Relaxed structures from a DFT study of these cases:
- N on O's site with added H near the interface of amorphous Al2O3 on amorphous InGaZnO4
- N on O's site near the interface of amorphous Al2O3 on amorphous InGaZnO4

They can include metastable forms and reference structures, such as a clean host or a free molecule. Learned potentials proposed many of the starting structures, and made any amorphous part.

A periodic cell (Al52Ga20HIn20NO157Zn20, charge -2), relaxed in r2SCAN:
271
Lattice="11 0 0 0 11 0 0 0 25.6374" pbc="T T T"
O 7.601 9.477 0.156
O 0.224 9.892 0.243
Ga 8.262 3.606 0.293
In 2.535 3.925 0.523
O 5.633 7.152 0.581
Zn 3.537 0.525 0.701
Zn 7.019 0.208 0.804
O 8.904 5.198 0.898
Ga 5.676 5.261 1.027
In 10.887 6.115 1.088
O 1.394 7.704 1.122
O 5.865 3.179 1.156
In 3.527 7.488 1.153
In 9.325 8.958 1.175
O 3.829 5.35 1.314
O 9.086 2.591 1.636
O 3.11 2.179 1.699
Zn 10.982 2.888 1.7
O 3.251 9.894 1.719
O 0.403 0.953 1.766
Zn 1.379 9.601 1.857
O 0.937 4.504 2.151
O 5.774 0.238 2.407
O 8.716 10.673 2.427
N 9.661 7.32 2.453
Ga 5.697 2.089 2.564
O 6.413 5.528 2.777
Zn 8.46 5.764 2.781
H 7.129 8.623 2.756
Ga 10.329 0.278 3.093
O 4.248 7.753 3.13
Ga 2.824 2.036 3.501
Zn 8.797 2.848 3.526
O 0.337 9.696 3.504
In 4.043 9.902 3.652
O 7.086 2.074 3.795
O 1.272 6.768 3.848
O 4.581 2.709 3.916
Ga 1.401 4.922 3.949
In 6.258 7.571 3.896
Ga 10.732 7.805 3.858
Zn 5.062 4.798 3.999
In 7.254 10.864 4.126
O 9.299 4.549 4.214
O 1.521 3.036 4.257
O 2.843 0.483 4.484
O 10.057 1.466 4.481
O 3.247 5.085 4.602
Zn 3.122 7.059 4.611
O 5.721 9.559 4.872
O 7.836 6.955 5.12
O 2.966 8.867 5.315
Zn 1.224 9.617 5.291
O 8.688 10.059 5.448
Ga 5.819 2.481 5.458
O 6.228 4.283 5.51
Zn 0.149 2.954 5.635
O 10.672 8.141 5.664
O 0.86 4.911 5.939
In 8.268 5.07 5.918
O 5.038 6.813 5.854
O 6.836 1.073 6.028
In 9.69 0.568 6.431
In 2.807 4.095 6.448
Zn 2.879 0.939 6.482
In 8.649 8.266 6.545
O 4.259 2.426 6.59
Zn 0.271 6.562 6.738
In 4.66 8.654 6.67
O 0.646 10.709 6.786
O 1.599 2.451 7.098
O 9.812 2.635 7.056
Zn 5.638 5.473 7.24
O 4.273 10.668 7.271
O 9.386 6.394 7.386
O 1.467 7.717 7.728
O 6.879 8.875 7.67
In 6.442 10.996 7.726
O 7.453 4.479 7.771
O 4.046 4.57 8.072
Ga 0.759 9.379 8.072
O 8.498 0.46 8.192
In 8.134 2.62 8.486
Ga 4.427 2.718 8.54
O 6.133 1.961 8.697
In 0.31 3.012 8.73
O 4.233 8.454 8.816
O 10.043 9.136 8.78
Zn 8.542 5.575 8.995
Ga 3.877 10.345 9.105
O 5.942 6.215 9.153
O 3.433 1.262 9.304
Zn 2.415 7.582 9.369
O 2.008 9.865 9.379
O 9.485 3.853 9.61
In 6.276 8.23 9.632
O 10.961 1.209 9.727
O 5.714 10.43 9.824
O 1.74 3.901 9.946
In 9.393 10.94 10.047
Zn 1.708 0.602 10.155
Ga 4.726 5.328 10.202
O 8.301 7.101 10.24
Ga 9.992 7.913 10.226
O 4.612 3.475 10.376
O 0.496 6.958 10.464
Zn 6.109 1.34 10.581
O 8.077 1.512 10.62
O 3.269 6.484 10.666
Ga 2.944 3.011 11.131
O 9.756 9.386 11.402
In 9.253 2.874 11.631
In 1.257 5.359 11.555
O 2.227 1.452 11.778
O 5.472 5.947 11.934
Zn 7.53 6.262 11.94
O 5.915 8.509 11.95
O 3.405 9.357 11.863
Ga 4.244 7.526 11.952
O 0.001 3.713 12.174
O 5.242 1.243 12.268
Zn 5.023 10.348 12.347
O 8.171 4.524 12.395
O 2.872 4.283 12.456
O 10.15 1.148 12.829
Ga 0.981 1.301 13.094
O 8.312 7.713 13.249
Ga 9.808 8.905 13.17
Ga 2.297 9.107 13.327
Zn 4.384 4.932 13.36
O 3.298 7.312 13.496
O 0.57 8.258 13.472
Ga 5.936 2.058 13.719
O 0.655 5.58 13.69
Ga 6.699 8.431 13.755
O 7.781 2.195 13.862
Al 0.037 3.984 13.922
O 1.536 10.753 13.929
O 5.884 3.875 13.998
Al 7.792 4.053 14.051
O 6.271 10.184 14.063
O 1.032 2.608 14.367
Al 0.675 6.957 14.689
O 9.505 9.908 14.656
In 9.309 1.041 14.805
O 9.505 3.856 14.842
O 7.492 5.557 15.041
O 3.125 9.209 15.101
O 5.748 7.588 15.208
O 4.147 5.674 15.345
Al 3.68 7.488 15.316
O 5.317 1.435 15.391
O 10.232 7.213 15.653
Al 1.964 10.421 15.661
Al 6.193 10.912 15.667
Al 5.847 5.637 15.807
O 2.012 6.762 15.773
O 3.083 3.387 15.873
Al 1.412 2.518 16.126
Al 2.506 5.045 16.127
Al 8.662 6.463 16.057
Al 9.847 8.951 16.134
O 7.829 0.274 16.239
O 2.251 0.984 16.321
O 10.545 1.86 16.443
Al 4.596 2.726 16.442
O 0.717 4.256 16.388
O 8.194 8.208 16.376
O 0.5 9.639 16.391
Al 9.856 3.564 16.676
O 5.757 4.058 16.773
O 5.539 9.731 16.788
Al 6.51 8.184 16.925
O 8.081 2.769 17.227
O 8.924 5.112 17.202
O 3.992 7.655 17.306
O 6.641 6.356 17.36
Al 7.29 4.279 17.623
O 2.748 10.142 17.708
Al 7.897 1.121 17.786
O 2.613 5.21 17.898
Al 4.217 9.298 17.866
O 4.292 1.896 17.952
O 1.543 2.524 18.113
Al 1.011 9.556 18.1
Al 2.632 1.019 18.173
Al 2.773 6.875 18.363
O 10.287 3.464 18.523
Al 1.135 4.307 18.504
O 10.178 9.058 18.527
O 1.386 7.92 18.574
O 6.483 0.501 18.657
Al 10.888 1.769 18.696
O 6.745 8.472 18.706
O 0.866 0.171 18.849
O 9.328 0.776 18.756
O 0.094 5.73 18.833
Al 7.194 6.754 19.14
Al 9.456 5.01 19.221
O 7.46 4.7 19.33
O 8.931 6.802 19.343
Al 10.691 7.4 19.268
Al 5.106 1.463 19.493
O 4.561 9.313 19.646
Al 9.481 10.263 19.655
Al 6.383 9.927 19.805
O 3.338 0.833 19.913
O 3.459 6.745 19.991
O 1.831 4.253 20.305
O 5.939 6.352 20.336
O 5.969 2.766 20.448
O 0.427 1.878 20.481
O 7.996 10.146 20.513
Al 0.973 0.166 20.739
Al 6.136 4.586 20.778
Al 4.854 7.727 20.791
O 2.047 9.717 20.827
O 5.572 0.309 20.893
O 9.78 4.664 20.941
Al 2.929 5.442 21.048
O 0.109 7.431 20.993
Al 3.746 10.401 20.991
O 10.443 10.329 21.085
Al 1.291 3.005 21.448
O 6.223 8.739 21.456
O 4.352 4.521 21.614
Al 6.577 1.626 21.817
Al 0.063 5.745 21.829
Al 1.658 8.15 21.778
O 3.623 8.313 22.017
Al 7.593 9.594 22.149
O 8.235 2.303 22.206
O 1.842 6.275 22.165
O 7.169 4.827 22.279
Al 8.852 4.172 22.384
O 1.01 0.416 22.541
O 2.671 2.425 22.472
O 0.474 3.981 22.64
O 3.871 10.933 22.789
Al 4.113 3.334 22.916
Al 10.605 10.204 22.886
O 6.994 0.087 23.017
O 9.057 9.034 22.976
O 5.581 2.357 23.124
O 9.749 5.903 23.064
Al 2.458 0.842 23.328
O 0.781 8.839 23.267
O 5.006 6.45 23.462
Al 6.538 5.738 23.682
Al 4.137 7.919 23.652
Al 8.688 1.671 23.822
Al 9.257 7.422 23.765
Al 5.357 10.832 23.783
O 9.312 3.472 24.13
O 9.99 0.503 24.152
O 7.552 7.129 24.192
O 5.371 9.117 24.243
Al 0.081 3.89 24.329
O 4 3.418 24.683
O 2.837 8.064 24.791
O 2.13 0.53 24.989
Al 5.691 2.632 25.017
O 6.578 4.539 25.017
Al 1.026 8.388 25.024
O 7.508 1.925 25.159
O 0.985 5.118 25.182
O 10.289 7.633 25.167
Al 6.556 8.213 25.208
O 5.203 0.796 25.271
O 0.55 2.549 25.368
Al 0.415 0.712 25.54

A periodic cell (Al52Ga20HIn20NO157Zn20), relaxed in r2SCAN:
271
Lattice="11 0 0 0 11 0 0 0 25.6374" pbc="T T T"
O 7.613 9.495 0.187
O 0.298 9.904 0.249
Ga 8.358 3.769 0.287
In 2.636 3.914 0.493
Zn 7.036 0.258 0.749
Zn 3.587 0.5 0.68
O 5.744 7.198 0.682
O 9.086 5.35 1.049
Ga 5.727 5.301 1.089
In 0.054 6.079 1.057
In 3.609 7.511 1.09
O 1.388 7.702 1.139
In 9.429 9.066 1.053
O 5.842 3.22 1.167
O 3.87 5.383 1.309
O 3.102 2.168 1.637
O 9.098 2.708 1.622
Zn 0.008 2.879 1.641
O 3.338 9.777 1.601
O 0.408 0.958 1.742
Zn 1.46 9.633 1.875
O 0.984 4.456 2.148
O 5.802 0.287 2.35
O 8.743 10.694 2.415
Ga 5.772 2.117 2.571
N 9.29 7.728 2.774
O 6.424 5.542 2.879
Zn 8.498 5.822 2.897
Ga 10.34 0.313 3.083
O 4.282 7.669 3.114
H 8.525 8.24 3.221
Ga 2.83 2.018 3.434
Zn 8.826 2.894 3.523
O 0.384 9.749 3.515
In 4.279 9.86 3.495
O 0.972 6.721 3.679
O 7.134 2.1 3.829
O 4.572 2.693 3.888
Zn 4.974 4.696 3.969
Ga 1.314 4.874 3.958
Ga 10.684 8.005 4.043
O 2.913 0.351 4.143
In 7.369 10.938 4.146
O 1.596 2.996 4.335
O 9.319 4.578 4.256
Zn 2.813 7.125 4.263
In 6.006 7.287 4.348
O 6.056 9.358 4.411
O 10.076 1.476 4.486
O 3.174 5.192 4.54
Zn 1.6 10.211 5.037
O 2.935 8.831 5.131
O 7.841 6.921 5.202
Ga 5.691 2.424 5.505
O 6.142 4.233 5.543
O 8.767 10.052 5.48
Zn 0.107 2.953 5.662
O 6.543 0.876 5.939
O 0.836 4.909 5.878
O 10.684 8.153 5.857
In 8.268 4.995 5.988
O 4.978 6.803 6.144
In 2.78 4.057 6.374
In 9.753 0.551 6.491
O 4.111 2.326 6.58
In 8.675 8.252 6.685
O 0.817 10.76 6.731
Zn 0.283 6.512 6.771
O 9.694 2.638 7.021
In 3.83 8.284 6.96
Zn 2.704 0.93 7.109
O 1.47 2.539 7.17
O 4.115 10.389 7.318
Zn 5.628 5.39 7.38
O 9.428 6.277 7.435
O 1.738 7.66 7.63
In 6.315 10.83 7.688
O 7.407 4.433 7.812
O 7.018 8.832 7.843
Ga 0.777 9.267 7.857
O 3.969 4.506 8.033
O 8.409 0.416 8.144
In 8.063 2.554 8.519
Ga 4.377 2.712 8.548
O 6.046 1.881 8.637
O 10.082 9.031 8.61
In 0.227 3.049 8.8
Zn 8.527 5.504 9.049
O 3.289 1.172 9.111
O 4.167 8.327 9.071
Ga 3.837 10.218 9.231
O 5.9 6.111 9.266
O 1.91 9.756 9.327
O 10.91 1.113 9.521
Zn 2.227 7.612 9.605
O 9.425 3.799 9.655
In 6.275 8.143 9.677
O 5.649 10.407 9.837
O 1.681 3.886 10.007
In 9.322 10.929 10.002
Zn 1.603 0.507 10.101
Ga 9.967 7.892 10.135
O 8.298 7.062 10.234
Ga 4.672 5.275 10.332
O 4.526 3.406 10.377
O 0.468 6.916 10.384
Zn 6.074 1.29 10.556
O 8.032 1.513 10.585
O 3.182 6.395 10.766
Ga 2.869 2.988 11.188
O 9.748 9.365 11.295
In 1.2 5.313 11.597
O 2.164 1.378 11.682
In 9.186 2.839 11.725
O 3.382 9.35 11.803
O 5.428 5.916 12.009
Zn 7.522 6.27 11.972
Ga 4.218 7.496 11.965
O 5.894 8.473 11.954
O 5.197 1.222 12.242
O 10.958 3.66 12.259
O 8.12 4.528 12.392
Zn 5.009 10.321 12.354
O 2.837 4.215 12.532
O 10.112 1.046 12.742
Ga 0.932 1.254 13.028
Ga 9.802 8.938 13.098
O 8.308 7.746 13.211
Ga 2.296 9.115 13.307
Zn 4.354 4.879 13.424
O 0.553 8.272 13.403
O 3.262 7.353 13.502
O 0.598 5.603 13.638
Ga 5.929 2.029 13.683
O 7.785 2.173 13.75
Ga 6.698 8.436 13.76
O 1.538 10.744 13.897
O 5.878 3.835 14.019
Al 0.073 3.983 14.05
Al 7.758 4.05 14.051
O 6.259 10.19 14.05
O 0.997 2.496 14.333
Al 0.665 6.981 14.637
O 9.504 9.931 14.595
In 9.318 1.065 14.773
O 9.448 3.785 14.835
O 7.486 5.574 15.031
O 3.138 9.237 15.092
O 5.754 7.604 15.215
O 4.141 5.697 15.334
Al 3.663 7.51 15.316
O 5.33 1.444 15.374
O 10.227 7.234 15.605
Al 1.967 10.44 15.633
O 1.992 6.779 15.738
Al 6.199 10.924 15.658
O 3.09 3.4 15.825
Al 5.844 5.685 15.815
Al 8.664 6.487 16.041
Al 1.429 2.515 16.076
O 0.683 4.261 16.078
Al 2.468 5.05 16.075
Al 9.852 8.973 16.062
O 7.84 0.307 16.212
O 2.272 0.993 16.305
Al 4.614 2.758 16.408
O 8.207 8.242 16.356
O 0.495 9.661 16.365
O 10.552 1.864 16.472
Al 9.841 3.569 16.658
O 5.762 4.099 16.771
O 5.553 9.747 16.791
Al 6.533 8.214 16.927
O 8.092 2.803 17.235
O 8.949 5.141 17.187
O 3.982 7.663 17.288
O 6.668 6.386 17.361
Al 7.299 4.319 17.616
O 2.758 10.162 17.706
Al 7.917 1.146 17.767
O 2.542 5.21 17.848
Al 4.216 9.307 17.85
O 4.317 1.935 17.929
Al 2.658 1.051 18.142
O 1.562 2.577 18.054
Al 1.013 9.58 18.075
Al 2.758 6.873 18.33
O 10.339 3.511 18.492
O 10.208 9.092 18.55
O 6.506 0.53 18.645
Al 10.905 1.784 18.628
Al 1.178 4.301 18.633
O 1.398 7.946 18.563
O 6.763 8.497 18.71
O 0.891 0.201 18.825
O 9.34 0.809 18.752
O 0.144 5.744 18.898
Al 7.225 6.783 19.142
Al 9.479 5.044 19.204
O 7.487 4.739 19.327
O 8.964 6.832 19.323
Al 10.717 7.438 19.272
Al 5.142 1.515 19.47
O 4.576 9.343 19.638
Al 9.503 10.298 19.651
Al 6.406 9.966 19.789
O 3.356 0.895 19.893
O 3.486 6.736 19.942
O 1.916 4.231 20.333
O 0.471 1.913 20.436
O 5.978 6.388 20.355
O 6.015 2.8 20.457
O 8.017 10.168 20.511
Al 1.003 0.198 20.71
Al 4.868 7.761 20.744
Al 6.184 4.623 20.79
O 5.591 0.351 20.878
O 9.784 4.709 20.935
O 2.1 9.756 20.854
Al 3.787 10.48 20.948
O 0.126 7.481 21.004
Al 2.977 5.468 21.053
O 10.473 10.369 21.079
Al 1.337 2.985 21.462
O 6.223 8.776 21.466
O 4.408 4.573 21.637
Al 6.625 1.65 21.817
Al 0.075 5.778 21.8
Al 1.691 8.167 21.77
O 3.637 8.215 22.02
O 1.844 6.269 22.145
Al 7.62 9.606 22.138
O 8.293 2.33 22.248
O 7.215 4.846 22.312
Al 8.902 4.181 22.386
O 1.03 0.476 22.528
O 2.726 2.453 22.506
O 0.453 3.954 22.61
O 3.901 10.924 22.765
Al 4.182 3.364 22.915
Al 10.638 10.242 22.865
O 7.019 0.095 23.01
O 9.095 9.069 22.984
O 5.647 2.389 23.131
O 9.814 5.93 23.088
Al 2.501 0.846 23.311
O 0.804 8.866 23.274
O 5.055 6.417 23.642
Al 4.17 7.886 23.648
Al 6.618 5.754 23.724
Al 9.31 7.455 23.757
Al 5.384 10.814 23.755
Al 8.722 1.7 23.869
O 10.026 0.518 24.184
O 9.354 3.526 24.196
O 7.611 7.169 24.195
Al 0.15 3.891 24.305
O 5.38 9.107 24.256
O 4.107 3.466 24.682
O 2.852 8.034 24.783
O 2.173 0.513 24.971
Al 5.741 2.607 25.031
Al 1.073 8.409 25.011
O 6.765 4.63 25.131
O 1.093 5.101 25.148
O 5.228 0.793 25.239
O 7.537 1.948 25.19
O 10.316 7.648 25.215
Al 6.59 8.224 25.209
O 0.606 2.553 25.347
Al 0.466 0.729 25.508

A periodic cell (Al52Ga20HIn20NO157Zn20), relaxed in r2SCAN:
271
Lattice="11 0 0 0 11 0 0 0 25.6374" pbc="T T T"
O 7.624 9.501 0.241
O 0.291 9.872 0.202
Ga 8.271 3.664 0.298
In 2.574 3.95 0.521
Zn 6.839 0.241 0.575
O 5.728 7.184 0.623
Zn 3.576 0.521 0.684
In 9.479 8.922 0.933
O 8.99 5.217 0.997
Ga 5.723 5.299 1.084
In 3.612 7.519 1.087
O 1.434 7.685 1.089
O 5.905 3.221 1.182
In 10.951 6.121 1.196
O 3.866 5.387 1.332
O 3.07 2.191 1.632
O 9.01 2.552 1.619
Zn 10.918 2.857 1.637
O 3.354 9.769 1.575
O 0.329 0.911 1.725
Zn 1.475 9.575 1.824
O 5.683 0.317 2.168
O 0.909 4.412 2.2
N 9.64 7.512 2.516
Ga 5.828 2.083 2.574
Zn 8.481 5.879 2.833
O 8.843 10.377 2.839
O 6.432 5.584 2.867
O 4.412 7.737 3.107
Ga 10.503 0.281 3.211
H 8.899 9.457 3.175
Ga 2.902 2.008 3.436
In 4.411 9.918 3.42
Zn 8.827 2.876 3.511
O 0.503 9.707 3.533
O 1.196 6.695 3.729
O 7.141 1.996 3.886
O 4.638 2.689 3.889
Ga 10.797 7.887 3.949
Zn 5.034 4.722 3.978
Ga 1.372 4.835 3.97
O 3.002 0.334 4.136
O 9.248 4.585 4.202
Zn 2.999 7.109 4.326
In 6.134 7.402 4.322
O 1.682 2.95 4.383
O 6.194 9.506 4.428
O 10.048 1.503 4.459
In 7.573 0.045 4.602
O 3.238 5.152 4.581
Zn 1.728 10.128 5.024
O 7.943 7.002 5.183
O 3.112 8.825 5.181
Ga 5.722 2.435 5.535
O 6.177 4.235 5.544
Zn 0.099 2.769 5.644
O 10.761 8.081 5.767
O 0.799 4.801 5.857
In 8.276 5.043 5.945
O 8.95 10.176 5.886
O 5.111 6.806 6.11
O 6.707 1.055 6.234
In 2.763 3.972 6.342
O 4.129 2.274 6.573
Zn 0.338 6.452 6.689
In 8.787 8.237 6.742
O 1.027 10.668 6.771
In 4.007 8.276 6.991
Zn 2.775 0.847 7.102
O 9.737 2.509 7.14
In 9.988 0.394 7.202
O 1.481 2.461 7.18
Zn 5.641 5.347 7.358
O 9.482 6.247 7.411
O 4.249 10.364 7.418
O 1.873 7.528 7.594
O 7.453 4.439 7.784
Ga 0.933 9.116 7.804
O 7.035 8.812 7.863
In 6.38 10.839 7.888
O 3.963 4.477 8.004
In 8.027 2.564 8.534
Ga 4.335 2.694 8.537
O 10.205 8.938 8.464
O 8.369 0.374 8.577
O 6.011 1.921 8.718
In 0.234 3.067 8.771
Zn 8.553 5.533 9.015
O 3.281 1.149 9.108
O 4.239 8.277 9.122
O 10.866 1.001 9.317
O 5.927 6.05 9.272
O 1.964 9.679 9.332
Ga 3.865 10.164 9.316
O 9.451 3.844 9.647
Zn 2.259 7.53 9.578
In 6.333 8.089 9.682
Zn 1.581 0.477 9.974
O 1.645 3.909 10.013
O 5.622 10.437 10.012
Ga 9.997 7.967 10.072
O 8.333 7.092 10.214
Ga 4.678 5.25 10.333
O 4.478 3.386 10.396
O 0.47 6.947 10.389
In 9.307 0.246 10.545
Zn 5.949 1.487 10.63
O 7.893 1.8 10.732
O 3.176 6.35 10.782
Ga 2.811 2.99 11.189
O 9.751 9.372 11.299
O 2.064 1.372 11.583
In 1.197 5.351 11.614
In 9.152 3.109 11.698
O 3.421 9.33 11.783
O 5.405 5.888 12.013
Zn 7.487 6.38 11.976
Ga 4.226 7.478 11.964
O 5.937 8.41 11.979
Zn 5.096 10.31 12.231
O 5.124 1.236 12.315
O 10.976 3.669 12.29
O 10.065 1.017 12.497
O 8.097 4.675 12.472
O 2.785 4.178 12.573
Ga 0.877 1.231 12.95
Ga 9.815 8.919 13.102
O 8.314 7.771 13.252
Ga 2.312 9.119 13.275
Zn 4.332 4.85 13.42
O 0.56 8.28 13.404
O 3.248 7.353 13.491
O 0.556 5.628 13.637
Ga 5.932 2.021 13.717
O 7.795 2.202 13.778
Ga 6.697 8.453 13.803
O 1.516 10.747 13.839
O 5.866 3.829 14.03
O 6.282 10.213 14.047
Al 0.062 4.002 14.091
Al 7.724 4.088 14.09
O 0.821 2.393 14.329
Al 0.647 7 14.645
O 9.522 9.984 14.569
In 9.303 1.096 14.776
O 9.415 3.824 14.849
O 7.444 5.601 15.059
O 3.107 9.246 15.074
O 5.719 7.617 15.225
O 4.115 5.698 15.323
Al 3.637 7.519 15.307
O 5.333 1.452 15.406
O 10.205 7.27 15.608
Al 1.929 10.45 15.587
O 1.973 6.781 15.736
Al 6.194 10.927 15.665
O 3.058 3.386 15.778
Al 5.806 5.712 15.836
O 0.677 4.255 15.994
Al 8.644 6.512 16.039
Al 1.386 2.504 16.056
Al 2.453 5.045 16.053
Al 9.823 9.013 16.063
O 7.838 0.308 16.219
O 2.235 0.992 16.283
O 8.171 8.27 16.326
O 0.473 9.685 16.345
Al 4.584 2.77 16.405
O 10.501 1.877 16.482
Al 9.78 3.574 16.665
O 5.719 4.121 16.783
O 5.527 9.753 16.784
Al 6.51 8.228 16.935
O 8.049 2.824 17.227
O 8.921 5.162 17.186
O 3.953 7.669 17.275
O 6.64 6.405 17.373
Al 7.262 4.346 17.621
O 2.733 10.175 17.7
Al 7.885 1.163 17.768
O 2.512 5.203 17.828
Al 4.185 9.315 17.837
O 4.27 1.952 17.92
O 1.528 2.59 18.028
Al 2.623 1.055 18.128
Al 0.993 9.596 18.058
Al 2.723 6.874 18.31
O 10.314 3.525 18.472
O 1.368 7.955 18.532
O 10.177 9.106 18.517
O 6.466 0.545 18.627
Al 10.872 1.798 18.624
Al 1.154 4.307 18.64
O 6.755 8.515 18.707
O 0.858 0.219 18.804
O 9.308 0.83 18.751
O 0.118 5.756 18.857
Al 7.207 6.8 19.148
Al 9.458 5.056 19.199
O 7.472 4.756 19.327
O 8.946 6.845 19.327
Al 10.698 7.446 19.254
Al 5.1 1.526 19.458
O 4.554 9.35 19.618
Al 9.477 10.309 19.634
Al 6.377 9.983 19.781
O 3.319 0.896 19.878
O 3.45 6.746 19.925
O 1.868 4.251 20.339
O 5.944 6.398 20.335
O 0.447 1.929 20.425
O 5.982 2.817 20.421
O 7.992 10.188 20.492
Al 0.978 0.211 20.695
Al 4.845 7.771 20.729
Al 6.15 4.633 20.779
O 2.059 9.756 20.81
O 5.559 0.366 20.864
O 9.8 4.677 20.911
Al 3.743 10.472 20.927
Al 2.952 5.481 21.045
O 0.117 7.468 20.981
O 10.45 10.372 21.059
O 6.204 8.79 21.443
Al 1.297 2.996 21.477
O 4.374 4.578 21.616
Al 1.674 8.175 21.747
Al 6.593 1.68 21.789
Al 0.074 5.761 21.791
O 3.621 8.259 21.988
O 1.835 6.285 22.148
Al 7.599 9.622 22.117
O 8.264 2.333 22.2
O 7.199 4.86 22.277
Al 8.882 4.19 22.365
O 1.008 0.484 22.508
O 2.698 2.456 22.491
O 0.458 3.979 22.647
O 3.854 10.924 22.733
Al 10.624 10.238 22.848
Al 4.134 3.388 22.911
O 6.995 0.112 22.982
O 9.764 5.908 23.028
O 9.069 9.063 22.956
O 5.611 2.43 23.093
O 0.806 8.875 23.239
Al 2.47 0.856 23.308
O 5.06 6.454 23.541
Al 4.182 7.919 23.611
Al 6.599 5.756 23.698
Al 9.295 7.435 23.697
Al 5.346 10.836 23.689
Al 8.704 1.705 23.82
O 9.993 0.504 24.152
O 9.31 3.507 24.158
O 7.61 7.161 24.199
O 5.403 9.138 24.234
Al 0.088 3.911 24.342
O 4.05 3.493 24.68
O 2.875 8.039 24.742
O 2.145 0.532 24.968
Al 5.711 2.683 24.993
Al 1.094 8.355 24.965
O 5.165 0.839 25.147
O 7.492 1.939 25.127
O 6.661 4.58 25.059
O 10.349 7.596 25.107
O 0.997 5.114 25.236
Al 6.597 8.237 25.198
O 0.532 2.542 25.357
Al 0.429 0.713 25.496
